Relaxed structures from a DFT study of an N vacancy near the interface of Si3N4 on the polar faces of GaN

They can include metastable forms and reference structures, such as a clean host or a free molecule. Learned potentials proposed many of the starting structures, and made any amorphous part.

A reaction's end (Ga75H22N145Si50, charge +2), relaxed in r2SCAN:
292
Lattice="11.4786 0 0 -0.4415 11.4701 0 -0.2932 -0.2245 23.9293" pbc="T T T"
H 7.23 10.309 0.017
N 10.149 1.231 0.434
N 0.028 6.642 0.538
N 9.172 4.408 0.677
N 6.99 1.971 0.806
N 3.839 2.716 0.833
N 0.756 3.573 0.849
N 6.126 4.987 0.757
N 2.167 8.862 0.821
N 10.536 9.643 0.774
N 4.301 11.096 0.779
N 1.691 0.426 0.856
N 3.061 5.795 0.877
N 8.299 7.361 0.92
N 5.263 8.087 0.885
N 7.411 10.409 1.006
Ga 8.736 2.502 1.225
Ga 0.389 1.656 1.289
Ga 1.777 7.043 1.347
Ga 10.125 7.85 1.329
Ga 9.222 10.973 1.297
Ga 6.523 0.275 1.434
Ga 3.383 0.902 1.439
Ga 5.692 3.181 1.391
Ga 2.607 4.096 1.405
Ga 10.924 4.913 1.358
Ga 7.837 5.568 1.442
Ga 4.765 6.274 1.397
Ga 0.837 10.174 1.373
Ga 6.996 8.621 1.544
Ga 3.917 9.344 1.479
N 0.346 1.729 3.332
N 8.795 2.506 3.263
N 10.947 4.852 3.313
N 1.69 7.096 3.344
N 10.104 7.849 3.302
N 9.219 10.94 3.29
N 6.53 0.198 3.395
N 3.472 0.952 3.401
N 5.645 3.266 3.364
N 2.569 4.01 3.41
N 7.873 5.552 3.372
N 4.814 6.321 3.379
N 3.908 9.367 3.404
N 0.812 10.125 3.357
N 7.001 8.614 3.454
Ga 0.783 3.52 3.63
Ga 7.005 1.995 3.939
Ga 1.691 0.444 3.963
Ga 10.07 1.233 3.974
Ga 3.905 2.726 4.011
Ga 9.191 4.265 3.961
Ga 6.1 5.033 4.007
Ga 3.027 5.828 3.955
Ga -0.051 6.622 3.997
Ga 8.347 7.339 4.003
Ga 5.23 8.091 4.044
Ga 2.125 8.869 4.009
Ga 10.526 9.649 3.962
Ga 7.45 10.428 3.992
Ga 4.346 11.156 4.047
N 1.691 0.471 5.949
N 10.095 1.23 5.948
N 7.011 1.985 5.919
N 9.235 4.262 5.919
N 3.018 5.807 5.934
N -0.052 6.569 5.948
N 8.348 7.341 5.948
N 10.532 9.646 5.929
N 7.452 10.415 5.947
N 3.89 2.739 5.969
N 6.118 5.029 5.953
N 5.227 8.101 5.98
N 2.134 8.875 5.961
N 4.339 11.164 5.993
H 0.745 3.578 6.117
Ga 6.558 0.205 6.601
Ga 3.455 0.956 6.639
Ga 8.753 2.488 6.597
Ga 5.7 3.241 6.596
Ga 10.903 4.864 6.633
Ga 7.879 5.561 6.564
Ga 4.811 6.32 6.602
Ga 1.718 7.096 6.604
Ga 10.095 7.885 6.605
Ga 7.005 8.626 6.576
Ga 3.9 9.375 6.615
Ga 0.812 10.125 6.626
Ga 9.198 10.884 6.616
Ga 0.329 1.537 6.711
Ga 2.769 4.085 6.683
N 8.758 2.494 8.536
N 5.663 3.234 8.537
N 11 4.781 8.535
N 7.884 5.559 8.493
N 4.789 6.284 8.539
N 1.72 7.087 8.533
N 10.114 7.9 8.544
N 7 8.624 8.513
N 3.893 9.354 8.547
N 6.549 0.192 8.556
N 3.445 0.964 8.579
N 0.386 1.726 8.605
N 2.577 4.017 8.566
N 0.817 10.148 8.586
N 9.217 10.907 8.566
Ga 9.194 4.293 9.146
Ga 8.335 7.352 9.128
Ga 5.238 8.083 9.15
Ga 10.062 1.218 9.225
Ga 6.988 1.973 9.202
Ga 3.912 2.731 9.248
Ga 6.13 5.014 9.169
Ga 3.02 5.821 9.226
Ga -0.047 6.611 9.156
Ga 2.14 8.861 9.237
Ga 7.441 10.393 9.2
Ga 4.325 11.133 9.19
Ga 1.724 0.423 9.313
Ga 0.833 3.513 9.267
Ga 10.546 9.678 9.302
N 8.347 7.373 11.033
N 10.063 1.238 11.144
N 9.204 4.337 11.053
N 6.144 4.979 11.109
N -0.056 6.627 11.06
N 5.247 8.043 11.075
N 4.277 11.09 11.116
N 6.994 1.96 11.156
N 3.898 2.751 11.18
N 0.83 3.522 11.235
N 3.008 5.797 11.15
N 2.148 8.829 11.18
N 7.43 10.393 11.158
N 1.714 0.421 11.265
N 10.554 9.739 11.318
Ga 6.476 0.153 11.728
Ga 8.773 2.562 11.713
Ga 10.962 4.864 11.674
Ga 7.873 5.622 11.728
Ga 4.804 6.249 11.718
Ga 10.092 7.893 11.742
Ga 7 8.583 11.711
Ga 5.672 3.213 11.797
Ga 1.678 7.048 11.832
Ga 3.935 9.278 11.767
Ga 3.486 0.954 11.886
Ga 0.352 1.703 11.866
Ga 2.609 4.048 11.943
Ga 9.124 10.993 11.896
Ga 0.93 10.093 12.031
H 0.217 1.512 13.398
H 3.698 1.097 13.451
N 6.107 0.003 13.555
N 8.95 2.947 13.554
N 10.798 5.194 13.592
N 8.086 5.771 13.635
N 5.019 6.097 13.604
N 10.001 7.815 13.631
N 6.987 8.277 13.592
N 1.406 7.121 13.742
N 4.063 8.678 13.744
N 2.956 4.272 13.803
N 9.036 -0.018 13.931
N 5.587 3.127 13.871
H -0.012 4.529 14.02
N 1.568 9.808 13.956
H 6.558 3.382 14.093
Si 9.152 4.569 14.093
H 4.267 9.613 14.134
Si 8.405 7.416 14.156
Si 5.5 7.605 14.202
Si -0.214 6.832 14.274
Si 4.562 4.645 14.367
H 0.455 2.651 14.464
Si 2.388 8.329 14.488
H 9.333 10.957 14.489
Si 5.624 1.328 14.603
Si 6.969 11.162 14.622
Si 8.848 1.709 14.718
N 0.555 3.398 15.154
N 7.274 1.363 15.291
Si 2.179 3.899 15.275
Si 0.898 10.593 15.252
N 1.527 0.801 15.503
N 10.673 10.638 15.674
N 3.375 2.733 15.85
N 9.207 4.32 15.756
N 4.666 0.455 15.907
N 10.107 1.83 15.91
N 5.697 7.64 15.909
N 8.473 7.852 15.858
N 6.594 10.163 15.928
N -0.383 6.782 16.018
N 4.716 4.827 16.093
Si 10.62 3.454 16.182
N 2.809 8.036 16.17
Si -0.095 0.797 16.283
Si 3.026 1.171 16.281
H 9.041 5.105 16.372
N 1.958 5.25 16.399
Si 7.042 8.578 16.447
Si 9.808 7.577 16.901
Si 4.379 7.92 16.905
N 1.292 10.02 16.891
Si 5.276 10.855 16.923
Si 4.544 3.334 16.988
H 6.436 2.061 17.077
Si 3.451 5.387 17.207
Si 0.506 5.745 17.157
Si -0.361 10.187 17.296
N 4.252 9.57 17.533
N 11.08 4.203 17.62
Si 2.514 9.164 17.604
N 5.702 2.355 17.727
H 6.809 6.037 17.841
N 2.596 1.343 17.929
N 10.307 8.907 17.942
N -0.139 0.306 18.003
N 9.399 6.426 18.09
N 4.066 6.692 18.106
N 6.86 0.11 18.174
N 3.499 3.995 18.203
N 7.089 8.756 18.157
H 2.047 0.602 18.338
H 8.748 2.133 18.643
N 0.608 6.74 18.593
Si 7.928 5.984 18.796
Si 2.669 2.724 18.936
Si 7.377 10.35 18.882
N 9.643 2.197 19.121
Si 10.065 3.879 19.056
Si 5.923 1.262 19.153
N 8.357 4.418 19.339
N 2.11 8.846 19.338
Si 10.362 0.675 19.41
Si 10.567 6.505 19.373
N 8.982 10.662 19.506
Si 10.114 9.289 19.644
Si 6.502 8.116 19.72
Si 4.277 6.271 19.828
Si 1.609 7.263 19.939
N 4.98 -0.073 19.956
N 1.295 3.021 19.969
N 3.8 2.298 20.135
N 10.929 4.972 20.085
N 5.429 4.896 20.175
N 2.566 5.853 20.278
N 7.498 6.853 20.252
N 9.901 7.764 20.321
N 4.895 7.916 20.278
N 6.641 9.745 20.32
N 6.397 2.464 20.375
Si 7.111 4.029 20.429
N 2.141 0.312 20.514
Si 1.129 4.65 20.609
N -0.027 9.88 20.606
Si 1.717 10.057 20.585
Si 3.775 0.734 20.793
Si 4.893 3.36 20.753
Si 4.782 9.726 20.802
N 10.986 0.933 21.133
Si 1.129 1.592 21.05
H -0.389 10.691 21.122
Si 8.691 7.372 21.467
H 0.167 8.234 21.52
N 0.708 7.369 21.566
N 3.138 9.868 21.682
Si 7.261 10.087 21.914
N 8.358 0.284 22.137
N 7.359 4.298 22.172
N 0.778 4.829 22.329
N 8.208 8.742 22.334
H 7.549 0.835 22.445
N 4.514 3.636 22.416
N 9.545 6.025 22.366
N 5.533 10.139 22.412
N 4.076 0.933 22.475
Si 9.796 1.258 22.466
N 1.665 2.292 22.548
N 10.118 3.033 22.524
H 5.491 6.13 22.565
Si -0.165 6.24 22.627
Si 8.962 4.399 22.818
Si 5.783 4.728 22.926
Si 4.051 10.82 22.949
Si 3.428 2.401 23.03
Si 0.375 3.351 23.034
H 1.932 8.638 23.727
H 10.168 9.399 23.681
H 7.952 7.298 23.837
H 5.01 7.921 23.793

A reaction's end (Ga75H22N145Si50, charge +2), relaxed in r2SCAN:
292
Lattice="11.4786 0 0 -0.4415 11.4701 0 -0.2932 -0.2245 23.9293" pbc="T T T"
H 7.224 10.299 0.016
N 10.136 1.231 0.416
N 0.028 6.636 0.55
N 9.177 4.408 0.688
N 10.498 9.625 0.714
N 6.975 1.969 0.802
N 3.835 2.742 0.819
N 0.751 3.598 0.821
N 6.126 4.989 0.761
N 2.187 8.833 0.762
N 4.315 11.078 0.761
N 3.055 5.771 0.89
N 8.29 7.356 0.921
N 5.259 8.077 0.89
N 7.411 10.402 1.004
N 1.669 0.447 1.179
Ga 8.714 2.512 1.241
Ga 0.305 1.769 1.281
Ga 10.114 7.831 1.339
Ga 0.806 10.067 1.256
Ga 9.217 10.973 1.301
Ga 6.539 0.272 1.449
Ga 3.496 0.936 1.378
Ga 5.692 3.193 1.405
Ga 10.933 4.9 1.408
Ga 4.755 6.262 1.414
Ga 1.777 7.02 1.364
Ga 2.57 4.086 1.46
Ga 7.835 5.563 1.456
Ga 3.918 9.332 1.482
Ga 6.99 8.615 1.555
Ga 1.661 0.428 3.202
N 0.299 1.786 3.316
N 8.78 2.502 3.268
N 10.955 4.835 3.347
N 10.093 7.841 3.305
N 0.785 10.04 3.278
N 9.221 10.939 3.288
N 6.524 0.193 3.402
N 3.504 0.955 3.37
N 5.633 3.263 3.371
N 2.546 3.994 3.434
N 7.865 5.547 3.379
N 4.807 6.317 3.389
N 1.688 7.087 3.351
N 3.896 9.366 3.402
N 6.994 8.613 3.46
Ga 10.062 1.233 3.997
Ga 6.995 1.995 3.957
Ga 3.891 2.727 4.036
Ga 0.778 3.522 3.96
Ga 9.19 4.263 3.978
Ga 6.095 5.031 4.022
Ga 3.021 5.813 3.978
Ga -0.059 6.611 4.012
Ga 8.339 7.332 4.015
Ga 2.118 8.86 4.021
Ga 10.517 9.639 3.972
Ga 7.45 10.425 4.006
Ga 5.222 8.086 4.057
Ga 4.338 11.15 4.062
H 1.711 0.491 5.2
N 6.997 1.987 5.929
N 9.23 4.263 5.93
N 3.01 5.794 5.948
N 10.537 9.643 5.932
N 10.103 1.238 5.96
N 3.883 2.74 5.987
N 6.118 5.032 5.962
N -0.057 6.557 5.959
N 8.343 7.343 5.953
N 5.219 8.099 5.989
N 2.121 8.886 5.969
N 7.464 10.419 5.956
N 4.338 11.164 6.004
N 1.684 0.491 6.211
Ga 6.566 0.204 6.612
Ga 8.746 2.491 6.6
Ga 5.684 3.252 6.608
Ga 10.983 4.774 6.594
Ga 7.888 5.557 6.574
Ga 4.795 6.305 6.612
Ga 1.712 7.089 6.607
Ga 10.095 7.868 6.611
Ga 7.003 8.627 6.584
Ga 3.892 9.372 6.629
Ga 9.222 10.904 6.628
Ga 3.51 0.977 6.708
Ga 0.328 1.796 6.699
Ga 2.633 4.042 6.652
Ga 0.789 10.1 6.692
N 8.756 2.494 8.54
N 5.664 3.238 8.548
N 11.006 4.779 8.529
N 7.885 5.563 8.5
N 4.789 6.287 8.548
N 1.721 7.092 8.537
N 10.113 7.903 8.55
N 6.999 8.627 8.52
N 6.55 0.193 8.565
N 3.46 0.97 8.627
N 0.382 1.749 8.63
N 2.571 4.016 8.572
N 3.891 9.358 8.559
N 0.815 10.143 8.63
N 9.222 10.909 8.576
Ga 9.204 4.296 9.138
Ga -0.049 6.605 9.149
Ga 8.336 7.354 9.132
Ga 10.07 1.225 9.227
Ga 6.989 1.977 9.207
Ga 6.133 5.018 9.174
Ga 3.018 5.814 9.221
Ga 5.238 8.084 9.156
Ga 7.446 10.396 9.205
Ga 4.331 11.131 9.215
Ga 1.713 0.44 9.32
Ga 3.91 2.751 9.262
Ga 0.833 3.523 9.296
Ga 2.142 8.856 9.256
Ga 10.54 9.677 9.322
N 8.349 7.376 11.039
N 9.207 4.34 11.052
N 6.147 4.983 11.114
N -0.055 6.63 11.059
N 5.249 8.045 11.082
N 4.28 11.09 11.136
N 10.064 1.241 11.152
N 6.995 1.962 11.164
N 3.9 2.76 11.196
N 3.009 5.799 11.152
N 2.152 8.829 11.196
N 7.433 10.395 11.164
N 1.716 0.428 11.28
N 0.832 3.529 11.264
N 10.554 9.742 11.333
Ga 6.481 0.156 11.735
Ga 8.775 2.567 11.714
Ga 10.961 4.87 11.678
Ga 7.876 5.624 11.727
Ga 4.804 6.251 11.719
Ga 10.095 7.894 11.746
Ga 7.002 8.586 11.714
Ga 5.675 3.219 11.803
Ga 1.678 7.048 11.833
Ga 3.939 9.279 11.778
Ga 3.49 0.961 11.893
Ga 0.35 1.708 11.879
Ga 9.125 10.998 11.901
Ga 2.61 4.055 11.954
Ga 0.932 10.099 12.034
H 0.206 1.512 13.411
H 3.728 1.11 13.463
N 6.11 0.001 13.562
N 8.949 2.951 13.558
N 10.798 5.198 13.598
N 8.086 5.774 13.637
N 5.021 6.099 13.608
N 10.004 7.817 13.636
N 6.989 8.28 13.598
N 1.408 7.121 13.747
N 2.96 4.277 13.814
N 4.067 8.679 13.752
N 9.036 -0.013 13.938
N 5.59 3.132 13.879
H -0.011 4.533 14.021
N 1.574 9.811 13.961
H 6.561 3.384 14.101
Si 9.152 4.572 14.096
H 4.27 9.614 14.142
Si 8.407 7.418 14.156
Si 5.503 7.606 14.204
Si -0.212 6.835 14.276
Si 4.566 4.648 14.371
H 0.456 2.658 14.464
Si 2.389 8.331 14.49
H 9.334 10.963 14.493
Si 5.62 1.33 14.6
Si 6.97 11.167 14.628
Si 8.845 1.713 14.721
N 0.558 3.401 15.16
N 7.271 1.367 15.296
Si 2.182 3.902 15.281
Si 0.903 10.597 15.254
N 1.531 0.805 15.508
N 10.677 10.643 15.675
N 9.207 4.324 15.76
N 4.666 0.456 15.913
N 10.106 1.834 15.914
N 3.378 2.736 15.859
N 5.7 7.641 15.912
N 8.475 7.854 15.859
N 6.596 10.165 15.933
N -0.38 6.785 16.023
N 4.721 4.83 16.1
Si 10.62 3.458 16.183
N 2.811 8.038 16.175
Si -0.092 0.802 16.28
Si 3.029 1.173 16.285
H 9.044 5.112 16.374
N 1.962 5.252 16.408
Si 7.045 8.579 16.445
Si 9.81 7.58 16.901
Si 4.382 7.923 16.907
N 1.295 10.026 16.896
Si 5.277 10.857 16.922
Si 4.549 3.338 16.992
H 6.434 2.058 17.073
Si 3.456 5.389 17.211
Si 0.509 5.749 17.159
Si -0.359 10.191 17.295
N 4.255 9.572 17.539
N 11.081 4.206 17.623
Si 2.517 9.166 17.601
N 5.707 2.357 17.73
H 6.808 6.043 17.849
N 2.6 1.345 17.936
N 10.31 8.911 17.942
N -0.137 0.311 18.002
N 9.399 6.431 18.092
N 4.069 6.695 18.108
N 6.864 0.112 18.175
N 3.506 3.998 18.211
N 7.095 8.757 18.156
H 2.044 0.606 18.339
H 8.755 2.137 18.623
N 0.61 6.743 18.597
Si 7.93 5.988 18.799
Si 2.671 2.728 18.938
Si 7.382 10.35 18.876
N 9.64 2.2 19.121
Si 10.065 3.883 19.055
Si 5.935 1.266 19.152
N 8.359 4.423 19.343
N 2.113 8.848 19.338
Si 10.36 0.678 19.402
Si 10.568 6.508 19.373
N 8.985 10.664 19.505
Si 10.118 9.291 19.642
Si 6.507 8.118 19.717
Si 4.281 6.277 19.826
Si 1.611 7.268 19.941
N 4.986 -0.061 19.962
N 1.295 3.026 19.971
N 10.928 4.976 20.086
N 3.79 2.308 20.151
N 5.435 4.905 20.175
N 2.569 5.859 20.278
N 7.504 6.859 20.258
N 9.91 7.767 20.323
N 4.9 7.922 20.277
N 6.645 9.748 20.315
N 6.396 2.472 20.376
Si 7.115 4.036 20.434
N 2.142 0.315 20.515
Si 1.13 4.66 20.601
N -0.024 9.885 20.603
Si 1.72 10.06 20.577
Si 4.895 3.371 20.746
Si 3.775 0.74 20.795
Si 4.79 9.729 20.792
Si 1.125 1.595 21.043
N 10.983 0.937 21.128
H -0.386 10.7 21.112
Si 8.7 7.379 21.468
H 0.169 8.239 21.529
N 0.714 7.377 21.577
N 3.144 9.873 21.676
Si 7.269 10.096 21.905
N 8.353 0.296 22.125
N 7.361 4.304 22.179
N 0.787 4.837 22.32
N 8.225 8.758 22.328
H 7.541 0.843 22.436
Si 9.787 1.272 22.448
N 4.515 3.648 22.41
N 9.549 6.033 22.374
N 5.543 10.141 22.404
N 4.061 0.934 22.487
N 10.114 3.042 22.516
N 1.65 2.272 22.559
H 5.494 6.137 22.57
Si -0.16 6.243 22.637
Si 8.963 4.407 22.83
Si 5.785 4.735 22.931
Si 4.066 10.818 22.933
Si 3.427 2.424 23.017
Si 0.37 3.365 23.016
H 10.031 9.344 23.63
H 1.99 8.551 23.672
H 7.942 7.285 23.839
H 5.007 7.904 23.799

A reaction's end (Ga75H22N145Si50, charge +2), relaxed in HSE06:
292
Lattice="11.4786 0 0 -0.4415 11.4701 0 -0.2932 -0.2245 23.9293" pbc="T T T"
H 7.232 10.307 0.017
N 10.151 1.232 0.434
N 0.026 6.644 0.531
N 9.173 4.409 0.673
N 6.992 1.971 0.828
N 3.84 2.716 0.83
N 0.756 3.573 0.847
N 6.127 4.988 0.754
N 2.166 8.862 0.829
N 10.536 9.644 0.783
N 4.304 11.092 0.773
N 1.692 0.426 0.877
N 3.059 5.795 0.897
N 8.302 7.363 0.922
N 5.265 8.087 0.892
N 7.412 10.407 1.005
Ga 8.739 2.503 1.226
Ga 0.389 1.657 1.289
Ga 1.773 7.043 1.348
Ga 10.125 7.851 1.333
Ga 9.221 10.973 1.3
Ga 6.524 0.271 1.436
Ga 3.388 0.902 1.437
Ga 5.692 3.184 1.391
Ga 2.608 4.093 1.405
Ga 10.925 4.915 1.35
Ga 7.837 5.569 1.439
Ga 4.766 6.274 1.401
Ga 0.837 10.174 1.382
Ga 6.998 8.621 1.548
Ga 3.918 9.344 1.482
N 0.344 1.731 3.334
N 8.798 2.507 3.265
N 10.947 4.853 3.308
N 1.688 7.095 3.347
N 10.104 7.849 3.307
N 9.218 10.941 3.294
N 6.53 0.196 3.397
N 3.474 0.951 3.402
N 5.644 3.267 3.366
N 2.568 4.007 3.41
N 7.873 5.551 3.37
N 4.815 6.321 3.383
N 3.907 9.367 3.407
N 0.811 10.125 3.365
N 7.003 8.614 3.457
Ga 0.781 3.521 3.618
Ga 7.006 1.995 3.935
Ga 1.691 0.446 3.959
Ga 10.071 1.233 3.976
Ga 3.905 2.726 4.011
Ga 9.192 4.266 3.959
Ga 6.101 5.033 4.008
Ga 3.026 5.826 3.951
Ga -0.051 6.62 3.997
Ga 8.348 7.338 4.005
Ga 5.231 8.091 4.046
Ga 2.126 8.868 4.012
Ga 10.525 9.649 3.966
Ga 7.451 10.427 3.995
Ga 4.346 11.156 4.049
N 1.692 0.47 5.949
N 10.096 1.228 5.95
N 7.013 1.983 5.918
N 9.234 4.262 5.919
N 3.018 5.805 5.933
N -0.053 6.568 5.949
N 8.348 7.339 5.95
N 10.532 9.646 5.932
N 3.891 2.738 5.97
N 6.117 5.028 5.954
N 5.228 8.1 5.982
N 2.135 8.871 5.964
N 7.452 10.413 5.95
N 4.339 11.163 5.995
H 0.746 3.574 6.109
Ga 6.559 0.204 6.602
Ga 3.455 0.955 6.639
Ga 8.754 2.487 6.596
Ga 5.702 3.238 6.594
Ga 10.896 4.87 6.637
Ga 7.877 5.559 6.565
Ga 4.811 6.32 6.601
Ga 1.718 7.093 6.605
Ga 10.095 7.885 6.605
Ga 7.006 8.624 6.577
Ga 3.9 9.373 6.616
Ga 0.814 10.123 6.625
Ga 9.197 10.883 6.618
Ga 0.328 1.528 6.714
Ga 2.779 4.087 6.685
N 8.758 2.492 8.536
N 5.664 3.232 8.536
N 10.999 4.78 8.535
N 7.885 5.557 8.493
N 4.788 6.282 8.539
N 1.719 7.084 8.534
N 10.114 7.898 8.545
N 7 8.622 8.515
N 3.893 9.352 8.548
N 6.55 0.191 8.557
N 3.446 0.962 8.58
N 0.386 1.724 8.604
N 2.578 4.016 8.565
N 0.816 10.146 8.586
N 9.217 10.905 8.568
Ga 9.194 4.291 9.147
Ga 8.335 7.35 9.129
Ga 10.062 1.217 9.224
Ga 6.988 1.972 9.201
Ga 3.913 2.73 9.247
Ga 6.13 5.012 9.169
Ga 3.02 5.819 9.228
Ga -0.048 6.609 9.158
Ga 5.238 8.081 9.151
Ga 2.14 8.859 9.235
Ga 7.441 10.391 9.203
Ga 4.327 11.131 9.191
Ga 1.724 0.421 9.313
Ga 0.833 3.512 9.263
Ga 10.546 9.676 9.303
N 8.346 7.37 11.034
N 10.063 1.236 11.143
N 9.205 4.333 11.054
N 6.145 4.975 11.109
N -0.057 6.625 11.061
N 5.247 8.038 11.077
N 4.28 11.084 11.117
N 6.993 1.958 11.156
N 3.899 2.749 11.179
N 0.832 3.522 11.23
N 3.008 5.797 11.152
N 2.147 8.826 11.179
N 7.43 10.39 11.162
N 1.715 0.418 11.263
N 10.553 9.736 11.319
Ga 6.476 0.153 11.73
Ga 8.772 2.56 11.713
Ga 10.962 4.862 11.673
Ga 7.874 5.619 11.728
Ga 4.805 6.244 11.721
Ga 10.089 7.889 11.744
Ga 6.999 8.579 11.714
Ga 5.67 3.21 11.798
Ga 1.676 7.048 11.833
Ga 3.934 9.272 11.765
Ga 3.489 0.95 11.882
Ga 0.355 1.703 11.858
Ga 2.61 4.047 11.942
Ga 9.124 10.993 11.894
Ga 0.93 10.092 12.029
H 0.22 1.514 13.396
H 3.702 1.096 13.454
N 6.113 0.017 13.559
N 8.951 2.945 13.554
N 10.802 5.189 13.593
N 8.09 5.764 13.633
N 5.022 6.085 13.607
N 9.996 7.806 13.631
N 6.984 8.265 13.594
N 1.398 7.126 13.742
N 4.06 8.668 13.742
N 2.953 4.272 13.805
N 9.035 -0.011 13.937
N 5.582 3.121 13.878
H -0.014 4.526 14.025
N 1.566 9.808 13.956
H 6.55 3.378 14.1
Si 9.159 4.565 14.09
H 4.267 9.598 14.135
Si 8.401 7.406 14.158
Si 5.497 7.595 14.202
Si -0.219 6.828 14.273
Si 4.556 4.637 14.372
H 0.464 2.648 14.477
Si 2.384 8.331 14.488
H 9.332 10.968 14.495
Si 5.628 1.335 14.609
Si 6.968 11.173 14.628
Si 8.852 1.712 14.722
N 0.56 3.398 15.161
N 7.278 1.367 15.297
Si 2.181 3.907 15.282
Si 0.902 10.595 15.255
N 1.532 0.801 15.508
N 10.679 10.645 15.674
N 9.211 4.316 15.751
N 4.669 0.466 15.908
N 10.116 1.833 15.909
N 3.375 2.739 15.85
N 5.695 7.64 15.908
N 8.469 7.848 15.858
N 6.592 10.166 15.927
N -0.39 6.778 16.016
N 4.706 4.827 16.097
Si 10.623 3.456 16.181
N 2.808 8.037 16.171
Si -0.087 0.799 16.284
Si 3.029 1.177 16.283
H 9.041 5.097 16.369
N 1.952 5.252 16.407
Si 7.039 8.58 16.441
Si 9.806 7.575 16.9
Si 4.379 7.924 16.904
N 1.291 10.021 16.89
Si 5.277 10.859 16.921
Si 4.537 3.336 16.993
H 6.421 2.051 17.077
Si 3.445 5.39 17.21
Si 0.495 5.746 17.158
Si -0.36 10.19 17.294
N 4.248 9.573 17.523
N 11.074 4.21 17.62
Si 2.515 9.162 17.598
N 5.69 2.349 17.726
H 6.809 6.046 17.849
N 2.593 1.353 17.928
N 10.305 8.907 17.935
N -0.137 0.307 18.001
N 9.401 6.426 18.092
N 4.063 6.696 18.105
N 6.848 0.113 18.174
N 3.501 4 18.211
N 7.085 8.762 18.153
H 2.043 0.613 18.334
N 0.604 6.744 18.589
H 8.749 2.142 18.664
Si 7.931 5.989 18.8
Si 2.674 2.725 18.941
Si 7.371 10.354 18.876
N 9.654 2.205 19.119
Si 10.066 3.888 19.055
Si 5.909 1.267 19.152
N 8.36 4.424 19.344
N 2.113 8.845 19.331
Si 10.367 0.679 19.408
Si 10.568 6.511 19.375
N 8.98 10.668 19.495
Si 10.111 9.294 19.633
Si 6.501 8.119 19.714
Si 4.276 6.276 19.823
Si 1.607 7.265 19.93
N 4.982 -0.073 19.956
N 1.303 3.029 19.973
N 3.808 2.29 20.131
N 10.934 4.978 20.084
N 5.428 4.901 20.185
N 2.564 5.859 20.273
N 7.497 6.856 20.251
N 9.897 7.772 20.318
N 4.896 7.922 20.271
N 6.641 9.748 20.315
N 6.396 2.474 20.367
Si 7.107 4.041 20.429
N 2.139 0.316 20.508
Si 1.133 4.66 20.608
N -0.025 9.885 20.587
Si 1.719 10.059 20.572
Si 3.774 0.725 20.796
Si 4.896 3.359 20.753
Si 4.785 9.732 20.796
Si 1.132 1.598 21.048
N 10.991 0.935 21.133
H -0.383 10.696 21.102
N 0.697 7.365 21.547
Si 8.688 7.376 21.463
H 0.152 8.225 21.493
N 3.142 9.882 21.668
Si 7.263 10.085 21.909
N 8.367 0.278 22.139
N 7.359 4.299 22.17
N 0.777 4.831 22.328
N 8.202 8.739 22.332
H 7.554 0.836 22.417
N 4.515 3.631 22.415
N 9.542 6.026 22.361
N 5.534 10.14 22.403
N 4.072 0.931 22.476
Si 9.802 1.256 22.469
N 1.666 2.294 22.548
N 10.12 3.032 22.528
H 5.485 6.126 22.563
Si -0.172 6.237 22.617
Si 8.963 4.399 22.817
Si 5.783 4.725 22.921
Si 4.055 10.82 22.943
Si 3.428 2.4 23.027
Si 0.374 3.353 23.031
H 1.929 8.643 23.738
H 10.171 9.4 23.692
H 7.958 7.304 23.842
H 5.013 7.92 23.803
